Relaxed surfaces of LiFeP (P4/nmm)

Miller indices refer to the conventional cell with roughly a = 3.6 Å, c = 5.9 Å. A slab's termination, or an adsorbate's site, needn't be the most stable one. Unless it was free, the lattice is the bulk crystal's, which may come from another functional.

A (001) slab (6 Fe, 6 Li and 6 P atoms), relaxed in PBEsol:
18
Lattice="3.6454 0 0 0 3.6454 0 0 0 29.8202" pbc="T T F"
Li 0.911 0.911 7.132
P 2.734 2.734 7.873
Fe 2.734 0.911 9.089
Fe 0.911 2.734 9.089
P 0.911 0.911 10.299
Li 2.734 2.734 11.101
Li 0.911 0.911 12.896
P 2.734 2.734 13.702
Fe 2.734 0.911 14.91
Fe 0.911 2.734 14.91
P 0.911 0.911 16.118
Li 2.734 2.734 16.924
Li 0.911 0.911 18.719
P 2.734 2.734 19.522
Fe 2.734 0.911 20.731
Fe 0.911 2.734 20.731
P 0.911 0.911 21.947
Li 2.734 2.734 22.688

A (101) slab (10 Fe, 10 Li and 10 P atoms), relaxed in PBEsol:
30
Lattice="3.6454 0 0 0 6.8716 0 0 0 28.9976" pbc="T T F"
Li 0.911 1.154 7.35
Fe 0.911 5.394 7.571
P 2.734 6.429 8.063
P 0.911 3.442 8.465
Fe 2.734 4.483 9.092
Li 2.734 1.786 9.584
Li 0.911 6.175 10.113
Fe 0.911 3.49 10.64
P 2.734 4.521 11.276
P 0.911 1.498 11.54
Fe 2.734 2.524 12.183
Li 2.734 6.716 12.652
Li 0.911 4.233 13.244
Fe 0.911 1.553 13.725
P 2.734 2.577 14.366
P 0.911 6.434 14.632
Fe 2.734 0.587 15.272
Li 2.734 4.778 15.754
Li 0.911 2.295 16.346
Fe 0.911 6.488 16.815
P 2.734 0.641 17.457
P 0.911 4.49 17.722
Fe 2.734 5.522 18.357
Li 2.734 2.837 18.884
Li 0.911 0.354 19.414
Fe 0.911 4.529 19.906
P 2.734 5.569 20.533
P 0.911 2.582 20.935
Fe 2.734 3.618 21.427
Li 2.734 0.985 21.648

A (111) slab (10 Fe, 10 Li and 10 P atoms), relaxed in PBEsol:
30
Lattice="5.1554 0 0 2.5777 6.3698 0 0 0 24.9496" pbc="T T F"
P 2.578 5.827 7.228
Li 2.578 0.266 7.28
Fe 3.962 4.328 7.85
Fe 6.348 4.328 7.85
Li 5.155 1.851 8.098
P 2.578 2.698 8.385
P 5.155 4.934 9.548
Li 2.578 5.596 9.816
Fe 3.865 3.23 10.099
Fe 6.445 3.23 10.099
Li 2.578 0.909 10.488
P 5.155 1.617 10.807
P 2.578 3.812 11.767
Li 5.155 4.563 12.112
Fe 1.286 2.197 12.475
Fe 3.87 2.197 12.475
Li 2.578 6.202 12.838
P 2.578 0.582 13.183
P 5.155 2.777 14.142
Li 2.578 3.485 14.462
Fe 1.29 1.164 14.851
Fe 3.865 1.164 14.851
Li 5.155 5.169 15.134
P 2.578 5.831 15.402
P 2.578 1.696 16.565
Li 5.155 2.544 16.852
Fe 1.193 0.067 17.1
Fe 3.962 0.067 17.1
Li 2.578 4.128 17.669
P 5.155 4.937 17.722

A (201) slab (12 Fe, 12 Li and 12 P atoms), relaxed in PBEsol:
36
Lattice="3.6454 0 0 0 12.2068 0 0 0 24.5771" pbc="T T F"
Fe 0.911 11.438 7.214
P 2.734 0.292 7.492
Li 0.911 7.277 7.909
Li 2.734 2.779 8.178
P 0.911 9.715 8.51
Fe 0.911 4.826 8.831
Fe 2.734 10.86 8.896
P 2.734 5.916 9.01
Li 0.911 0.563 9.466
Li 2.734 8.4 10.006
P 0.911 3.082 10.116
Fe 2.734 4.254 10.476
Fe 0.911 10.302 10.624
P 2.734 11.456 10.993
Li 0.911 6.146 11.124
Li 2.734 1.757 11.638
P 0.911 8.596 11.986
Fe 0.911 3.669 12.218
Fe 2.734 9.742 12.36
P 2.734 4.815 12.591
Li 0.911 11.654 12.939
Li 2.734 7.266 13.453
P 0.911 1.955 13.584
Fe 2.734 3.109 13.953
Fe 0.911 9.157 14.101
P 2.734 10.329 14.462
Li 0.911 5.011 14.571
Li 2.734 0.642 15.111
P 0.911 7.495 15.567
Fe 0.911 2.552 15.681
Fe 2.734 8.586 15.746
P 2.734 3.697 16.067
Li 0.911 10.632 16.399
Li 2.734 6.134 16.668
P 0.911 0.912 17.085
Fe 2.734 1.973 17.363

A (100) slab (8 Fe, 8 Li and 8 P atoms), relaxed in PBEsol:
24
Lattice="3.6454 0 0 0 5.8249 0 0 0 26.8989" pbc="T T F"
Fe 2.734 0.186 7.142
P 0.911 1.259 7.072
Li 0.911 3.852 7.073
Fe 0.911 0.075 8.893
Li 2.734 2.087 8.928
P 2.734 4.677 8.857
Fe 2.734 0.029 10.712
P 0.911 1.237 10.74
Li 0.911 3.851 10.7
Fe 0.911 0.01 12.544
Li 2.734 2.025 12.549
P 2.734 4.625 12.523
Li 0.911 3.8 14.35
P 0.911 1.2 14.376
Fe 2.734 5.815 14.355
Li 2.734 1.974 16.198
P 2.734 4.588 16.159
Fe 0.911 5.796 16.187
P 0.911 1.148 18.042
Li 0.911 3.738 17.971
Fe 2.734 5.75 18.006
Li 2.734 1.973 19.825
P 2.734 4.566 19.827
Fe 0.911 5.639 19.757

A (311) slab (20 Fe, 20 Li and 20 P atoms), relaxed in PBEsol:
60
Lattice="6.8716 0 0 -1.0699 9.9614 0 0 0 25.7968" pbc="T T F"
Li 0.211 8.587 7.206
Fe 4.377 8.363 7.506
P 2.437 7.424 7.559
P 1.379 1.025 8.093
Li 5.088 5.753 8.182
Fe 2.271 5.451 8.399
Fe 6.376 0.143 8.478
Li 2.553 9.866 8.616
P 0.4 4.448 8.707
Li 3.079 2.802 9.26
P 5.458 8.11 9.335
Fe 0.447 2.408 9.424
Fe 3.367 7.417 9.521
P 5.331 1.526 9.807
Li 0.729 6.951 9.75
P 3.403 5.336 10.244
Li 0.149 9.934 10.532
Fe 1.408 4.509 10.608
Fe 4.339 9.461 10.678
Li 5.611 4.051 10.771
P 2.344 8.645 11.025
P 1.479 2.469 11.39
Li 5.077 7.015 11.627
Fe 6.371 1.616 11.747
Fe 2.417 6.596 11.76
Li 3.705 1.181 11.956
P 0.426 5.768 12.107
P 5.385 9.551 12.586
Li 3.147 4.173 12.684
Fe 0.47 3.726 12.868
Fe 3.398 8.696 12.929
Li 0.721 8.249 13.113
P 5.355 2.871 13.211
P 3.442 6.654 13.69
Li 1.233 1.279 13.841
Fe 1.451 5.826 14.037
Fe 5.438 0.844 14.05
Li 5.662 5.407 14.17
P 2.389 9.952 14.406
P 1.524 3.777 14.772
Li 5.129 8.371 15.026
Fe 6.4 2.961 15.119
Fe 2.459 7.913 15.188
Li 3.719 2.488 15.265
P 0.465 7.085 15.552
P 6.478 0.935 15.99
Li 3.139 5.471 16.046
Fe 0.501 5.004 16.276
Fe 4.491 0.053 16.372
P 5.282 4.312 16.462
Li 0.789 9.62 16.537
P 3.468 7.974 17.09
Li 1.315 2.556 17.181
Fe 5.433 2.318 17.319
Fe 1.597 6.97 17.398
Li 5.652 6.668 17.615
P 3.558 1.436 17.704
P 1.431 4.998 18.238
Fe 6.363 4.058 18.291
Li 3.657 3.835 18.591

A (103) slab (14 Fe, 14 Li and 14 P atoms), relaxed in PBEsol:
42
Lattice="3.6454 0 0 0 12.3907 0 0 0 25.6949" pbc="T T F"
P 0.911 1.386 7.117
Fe 0.911 3.509 7.28
Li 2.734 11.819 7.284
Fe 2.734 1.955 8.16
P 2.734 4.15 8.243
Li 0.911 5.793 8.468
P 0.911 10.539 8.797
Fe 0.911 0.323 9.006
Li 2.734 8.632 8.985
Li 0.911 2.905 9.88
Fe 2.734 11.115 9.869
P 2.734 0.906 10.077
P 0.911 7.332 10.481
Li 2.734 5.307 10.662
Fe 0.911 9.507 10.72
Fe 2.734 7.891 11.557
Li 0.911 12.07 11.623
P 2.734 10.068 11.785
P 0.911 4.105 12.219
Li 2.734 2.119 12.351
Fe 0.911 6.281 12.408
Fe 2.734 4.672 13.287
Li 0.911 8.834 13.344
P 2.734 6.848 13.476
P 0.911 0.885 13.91
Fe 0.911 3.062 14.138
Li 2.734 11.274 14.072
Fe 2.734 1.446 14.975
Li 0.911 5.646 15.033
P 2.734 3.621 15.214
P 0.911 10.047 15.618
Li 2.734 8.048 15.815
Fe 0.911 12.229 15.826
Li 0.911 2.321 16.71
Fe 2.734 10.63 16.689
P 2.734 0.414 16.898
Li 2.734 5.16 17.227
P 0.911 6.803 17.452
Fe 0.911 8.998 17.535
Fe 2.734 7.444 18.415
Li 0.911 11.525 18.411
P 2.734 9.567 18.578

A (301) slab (18 Fe, 18 Li and 18 P atoms), relaxed in PBEsol:
54
Lattice="3.6454 0 0 0 17.8509 0 0 0 24.6174" pbc="T T F"
Li 0.911 1.87 7.276
Fe 0.911 11.621 7.403
P 0.911 4.375 7.59
P 2.734 12.705 7.574
Fe 2.734 5.405 7.898
Li 2.734 15.253 8
Li 0.911 7.521 8.301
Fe 0.911 17.36 8.432
P 2.734 0.617 8.504
P 0.911 10.035 8.864
Fe 2.734 11.212 9.134
Li 2.734 3.157 9.244
Li 0.911 13.177 9.507
Fe 0.911 5.131 9.631
P 2.734 6.333 9.863
P 0.911 15.76 9.892
Fe 2.734 16.961 10.13
Li 2.734 8.877 10.479
Li 0.911 1.058 10.582
Fe 0.911 10.836 10.907
P 0.911 3.589 11.18
P 2.734 12.024 11.158
Fe 2.734 4.776 11.409
Li 2.734 14.594 11.547
Li 0.911 6.736 11.832
Fe 0.911 16.561 11.923
P 2.734 17.738 12.176
P 0.911 9.283 12.442
Fe 2.734 10.461 12.694
Li 2.734 2.435 12.785
Li 0.911 12.428 13.07
Fe 0.911 4.395 13.209
P 2.734 5.582 13.438
P 0.911 14.998 13.46
Fe 2.734 16.186 13.71
Li 2.734 8.113 14.036
Li 0.911 0.294 14.138
Fe 0.911 10.06 14.488
P 2.734 11.262 14.725
P 0.911 2.838 14.755
Fe 2.734 4.04 14.986
Li 2.734 13.845 15.11
Li 0.911 6.014 15.374
Fe 0.911 15.81 15.484
P 2.734 16.987 15.753
P 0.911 8.554 16.113
Fe 2.734 9.662 16.186
Li 2.734 1.65 16.316
Li 0.911 11.769 16.617
Fe 0.911 3.766 16.72
P 2.734 4.796 17.028
P 0.911 14.317 17.044
Fe 2.734 15.401 17.215
Li 2.734 7.301 17.342

A (201) slab (12 Fe, 12 Li and 12 P atoms), relaxed in PBEsol with the first 14 atoms held:
36
Lattice="3.6454 0 0 0 12.2068 0 0 0 24.3356" pbc="T T F"
Li 2.734 8.378 10.308
P 0.911 3.047 10.549
Fe 2.734 4.198 10.909
Fe 0.911 10.302 10.909
P 2.734 11.453 11.27
Li 0.911 6.122 11.511
Li 2.734 1.731 12.047
P 0.911 8.606 12.289
Fe 0.911 3.654 12.649
Fe 2.734 9.757 12.649
P 2.734 4.805 13.009
Li 0.911 11.681 13.251
Li 2.734 7.29 13.787
P 0.911 1.958 14.028
P 0.911 4.309 7.047
Fe 2.734 5.228 7.495
Fe 0.911 11.43 7.507
P 2.734 0.279 7.796
Li 0.911 7.247 8.049
Li 2.734 2.79 8.409
P 0.911 9.697 8.798
Fe 0.911 4.743 9.17
Fe 2.734 10.84 9.183
P 2.734 5.922 9.552
Li 0.911 0.569 9.772
Fe 2.734 3.123 14.394
Fe 0.911 9.174 14.4
P 2.734 10.344 14.757
Li 0.911 5.035 14.964
Li 2.734 0.681 15.326
P 0.911 7.528 15.895
Fe 0.911 2.619 16.1
Fe 2.734 8.624 16.074
P 2.734 3.636 16.506
Li 0.911 10.613 16.586
Li 2.734 6.144 16.982

A (302) slab (20 Fe, 20 Li and 20 P atoms), relaxed in PBEsol:
60
Lattice="3.6454 0 0 0 18.9347 0 0 0 24.7937" pbc="T T F"
P 0.911 4.262 7.107
Fe 0.911 17.903 7.204
Li 0.911 13.678 7.547
Li 2.734 9.146 7.562
P 2.734 18.931 7.581
Fe 2.734 5.15 7.657
Fe 0.911 11.145 8.24
Li 2.734 2.523 8.269
P 0.911 16.069 8.341
P 2.734 12.218 8.524
Li 0.911 6.886 8.659
Fe 2.734 17.177 8.831
Fe 0.911 4.367 9.265
P 0.911 9.32 9.4
Li 0.911 0.116 9.552
Li 2.734 14.618 9.722
P 2.734 5.487 9.798
Fe 2.734 10.451 9.857
P 0.911 2.531 10.458
Fe 0.911 16.472 10.501
Li 0.911 12.27 10.66
Li 2.734 7.881 10.813
Fe 2.734 3.628 10.935
P 2.734 17.589 10.97
Fe 0.911 9.699 11.548
Li 0.911 5.494 11.745
P 0.911 14.656 11.708
Li 2.734 1.069 11.865
P 2.734 10.806 12.011
Fe 2.734 15.771 12.182
Fe 0.911 2.925 12.612
P 0.911 7.89 12.783
Li 0.911 17.627 12.929
Li 2.734 13.201 13.049
P 2.734 4.04 13.086
Fe 2.734 8.997 13.245
P 0.911 1.107 13.823
Fe 0.911 15.068 13.858
Li 0.911 10.815 13.981
Li 2.734 6.426 14.134
Fe 2.734 2.224 14.293
P 2.734 16.165 14.335
Fe 0.911 8.244 14.936
P 0.911 13.208 14.995
Li 0.911 4.078 15.071
Li 2.734 18.58 15.242
P 2.734 9.375 15.393
Fe 2.734 14.329 15.528
Fe 0.911 1.519 15.963
Li 2.734 11.81 16.135
P 0.911 6.478 16.269
P 2.734 2.627 16.453
Li 0.911 16.173 16.524
Fe 2.734 7.551 16.554
Fe 0.911 13.546 17.137
Li 2.734 5.018 17.247
Li 0.911 9.55 17.232
P 0.911 18.7 17.213
Fe 2.734 0.792 17.59
P 2.734 14.433 17.686

A (211) slab (14 Fe, 14 Li and 14 P atoms), relaxed in PBEsol:
42
Lattice="6.8716 0 0 -3.0038 7.1753 0 0 0 24.8283" pbc="T T F"
Li -1.72 6.097 7.211
Fe 2.426 5.898 7.515
P 1.369 1.437 7.688
P 0.488 4.955 7.773
Fe 6.367 0.614 8.196
Li 3.624 0.391 8.396
Li 3.09 3.351 8.564
Fe 0.454 3.015 8.793
P 5.34 2.186 9.31
P 3.519 5.937 9.345
Fe 1.446 5.255 9.667
Li -1.195 4.807 9.916
Li 1.211 0.759 10.254
Fe 5.407 0.311 10.473
P 1.478 3.349 10.739
P 0.413 6.727 10.937
Fe -0.503 2.574 11.217
Li 3.707 2.177 11.482
Li 3.154 5.233 11.804
Fe 0.48 4.83 12.009
P 6.445 0.703 12.347
P -1.507 4.043 12.481
Fe 1.454 7.092 12.82
Li -1.221 6.689 13.025
Li 1.231 2.569 13.347
Fe 5.441 2.172 13.611
P 1.521 5.195 13.891
P 3.459 1.397 14.089
Fe -0.47 4.435 14.355
Li 3.726 3.988 14.575
Li 3.129 7.114 14.912
Fe 0.488 6.667 15.162
P -0.402 2.56 15.519
P -1.585 5.985 15.483
Fe 4.484 1.732 16.035
Li 1.848 1.396 16.265
Li 1.314 4.356 16.433
Fe -1.43 4.133 16.632
P 3.569 3.309 17.14
P 1.446 6.967 17.056
Fe -0.492 6.024 17.313
Li 3.653 5.825 17.617
